Relaxed surfaces of RuSi (P213)

Miller indices refer to the conventional cell with roughly a = 4.7 Å. A slab's termination, or an adsorbate's site, needn't be the most stable one. Unless it was free, the lattice is the bulk crystal's, which may come from another functional.

A (210) slab (16 Ru and 16 Si atoms), relaxed in RPBE:
32
Lattice="4.7581 0 0 0 10.6395 0 0 0 21.4955" pbc="T T F"
Si 0.68 8.496 7.321
Ru 1.748 3.281 7.402
Si 1.711 0.823 7.547
Si 4.01 2.46 7.631
Ru 0.659 6.062 7.565
Si 3.074 5.336 7.771
Ru 3.049 7.807 7.818
Ru 4.167 10.563 7.849
Si 0.786 4.328 9.373
Ru 1.731 9.85 9.375
Ru 0.657 1.874 9.558
Si 1.586 7.061 9.591
Si 3.996 8.942 9.67
Si 3.174 1.034 10
Ru 2.999 3.466 10.01
Ru 4.04 6.137 9.964
Si 0.795 0.03 11.495
Ru 1.661 5.566 11.532
Ru 0.62 8.237 11.486
Si 1.616 2.761 11.826
Si 3.965 4.642 11.905
Ru 3.036 9.829 11.938
Ru 4.11 1.853 12.121
Si 3.165 7.376 12.123
Ru 1.788 1.14 13.647
Ru 0.67 3.896 13.677
Si 0.695 6.367 13.724
Si 4.09 0.24 13.949
Ru 3.038 5.641 13.93
Si 1.631 9.244 13.865
Ru 4.127 8.423 14.094
Si 3.059 3.208 14.174

A (210) slab with C added as an adsorbate (1 C, 32 Ru and 32 Si atoms), relaxed in RPBE with the first 32 atoms held:
65
Lattice="9.5163 0 0 0 10.6395 0 0 0 21.4955" pbc="T T F"
Si 0.68 8.496 6.071
Si 5.438 8.496 6.071
Ru 1.748 3.281 6.152
Ru 6.506 3.281 6.152
Si 1.711 0.823 6.297
Si 6.469 0.823 6.297
Ru 0.659 6.062 6.315
Ru 5.417 6.062 6.315
Si 4.01 2.46 6.381
Si 8.768 2.46 6.381
Si 3.074 5.336 6.521
Si 7.832 5.336 6.521
Ru 3.049 7.807 6.568
Ru 7.807 7.807 6.568
Ru 4.167 10.563 6.599
Ru 8.925 10.563 6.599
Si 0.786 4.328 8.123
Si 5.545 4.328 8.123
Ru 1.731 9.85 8.125
Ru 6.489 9.85 8.125
Ru 0.657 1.874 8.308
Ru 5.415 1.874 8.308
Si 1.586 7.061 8.341
Si 6.345 7.061 8.341
Si 3.996 8.942 8.42
Si 8.754 8.942 8.42
Ru 4.04 6.137 8.714
Ru 8.798 6.137 8.714
Si 3.174 1.034 8.75
Si 7.932 1.034 8.75
Ru 2.999 3.466 8.76
Ru 7.757 3.466 8.76
Si 0.784 0.038 10.236
Si 5.552 0.039 10.241
Ru 5.399 8.245 10.241
Ru 1.69 5.566 10.328
Ru 6.415 5.56 10.266
Ru 0.618 8.231 10.251
Si 1.63 2.756 10.595
Si 6.352 2.8 10.575
Si 3.957 4.623 10.626
Si 8.724 4.637 10.663
Ru 3.025 9.819 10.698
Ru 7.793 9.863 10.682
Si 3.185 7.392 10.766
Ru 4.096 1.839 10.869
Ru 8.879 1.874 10.872
Si 7.892 7.393 10.865
Ru 1.764 1.094 12.419
Ru 6.527 1.192 12.389
Ru 5.334 3.931 12.417
Si 5.491 6.387 12.436
Ru 0.687 3.897 12.451
Si 0.617 6.38 12.451
Si 1.541 9.224 12.595
Si 6.408 9.297 12.65
Si 4.09 0.231 12.71
Si 8.825 0.272 12.717
Ru 7.77 5.629 12.689
Ru 3.014 5.798 12.781
Ru 4.088 8.36 12.826
Si 7.824 3.214 12.943
Ru 8.789 8.433 12.857
Si 3.032 3.192 12.96
C 2.345 7.504 13.398

A (210) slab with C added as an adsorbate (1 C, 32 Ru and 32 Si atoms), relaxed in RPBE with the first 32 atoms held:
65
Lattice="9.5163 0 0 0 10.6395 0 0 0 21.4955" pbc="T T F"
Si 0.68 8.496 6.071
Si 5.438 8.496 6.071
Ru 1.748 3.281 6.152
Ru 6.506 3.281 6.152
Si 1.711 0.823 6.297
Si 6.469 0.823 6.297
Ru 0.659 6.062 6.315
Ru 5.417 6.062 6.315
Si 4.01 2.46 6.381
Si 8.768 2.46 6.381
Si 3.074 5.336 6.521
Si 7.832 5.336 6.521
Ru 3.049 7.807 6.568
Ru 7.807 7.807 6.568
Ru 4.167 10.563 6.599
Ru 8.925 10.563 6.599
Si 0.786 4.328 8.123
Si 5.545 4.328 8.123
Ru 1.731 9.85 8.125
Ru 6.489 9.85 8.125
Ru 0.657 1.874 8.308
Ru 5.415 1.874 8.308
Si 1.586 7.061 8.341
Si 6.345 7.061 8.341
Si 3.996 8.942 8.42
Si 8.754 8.942 8.42
Ru 4.04 6.137 8.714
Ru 8.798 6.137 8.714
Si 3.174 1.034 8.75
Si 7.932 1.034 8.75
Ru 2.999 3.466 8.76
Ru 7.757 3.466 8.76
Si 5.535 0.039 10.236
Ru 5.373 8.241 10.239
Si 0.777 0.026 10.252
Ru 1.669 5.563 10.253
Ru 6.466 5.576 10.324
Ru 0.614 8.235 10.255
Si 1.6 2.78 10.577
Si 6.38 2.779 10.591
Si 8.718 4.628 10.623
Si 3.979 4.644 10.663
Ru 7.771 9.847 10.71
Ru 3.019 9.854 10.689
Si 7.904 7.408 10.836
Ru 8.861 1.847 10.869
Ru 4.109 1.867 10.873
Si 3.158 7.384 10.865
Ru 1.764 1.178 12.407
Ru 6.532 1.163 12.417
Ru 0.598 3.939 12.407
Si 0.759 6.397 12.395
Ru 5.43 3.896 12.452
Si 5.4 6.368 12.51
Si 6.326 9.303 12.611
Si 4.049 0.267 12.71
Si 8.831 0.26 12.73
Ru 3.02 5.63 12.684
Si 1.655 9.273 12.653
Ru 4.102 8.433 12.829
Si 3.048 3.217 12.933
Ru 7.752 5.704 12.879
Ru 8.851 8.371 12.882
Si 7.794 3.185 13.009
C 8.033 7.071 14.022
